Relaxed structures: InGaSe2

The Ga and In atoms of InGaSe2 were arranged in different patterns on the sites that they share. All patterns used one cell of 16 atoms with 8 of these sites, and the atoms and the lattice relaxed.

InGaSe2 (Imma), relaxed in PBEsol:
{"group": "Imma", "cell": {"a": 7.964, "b": 11.308, "c": 7.947}, "sites": [["Ga", "4b", 0, 0, 0.5], ["Ga", "4d", 0.25, 0.25, 0.75], ["In", "4a", 0, 0, 0], ["In", "4c", 0.25, 0.25, 0.25], ["Se", "4e", 0, 0.25, 0.5052], ["Se", "4e", 0, 0.25, 0.9939], ["Se", "8g", 0.25, 0.0027, 0.75]]}

InGaSe2 (R-3m), relaxed in PBEsol:
{"group": "R-3m", "cell": {"a": 3.985, "c": 19.464}, "sites": [["Ga", "3a", 0, 0, 0], ["In", "3b", 0, 0, 0.5], ["Se", "6c", 0, 0, 0.253]]}

InGaSe2 (Fd-3m), relaxed in PBEsol:
{"group": "Fd-3m", "origin": 2, "cell": {"a": 11.262}, "sites": [["Ga", "16d", 0, 0, 0.5], ["In", "16c", 0, 0, 0], ["Se", "32e", 0.0029, 0.0029, 0.7471]]}
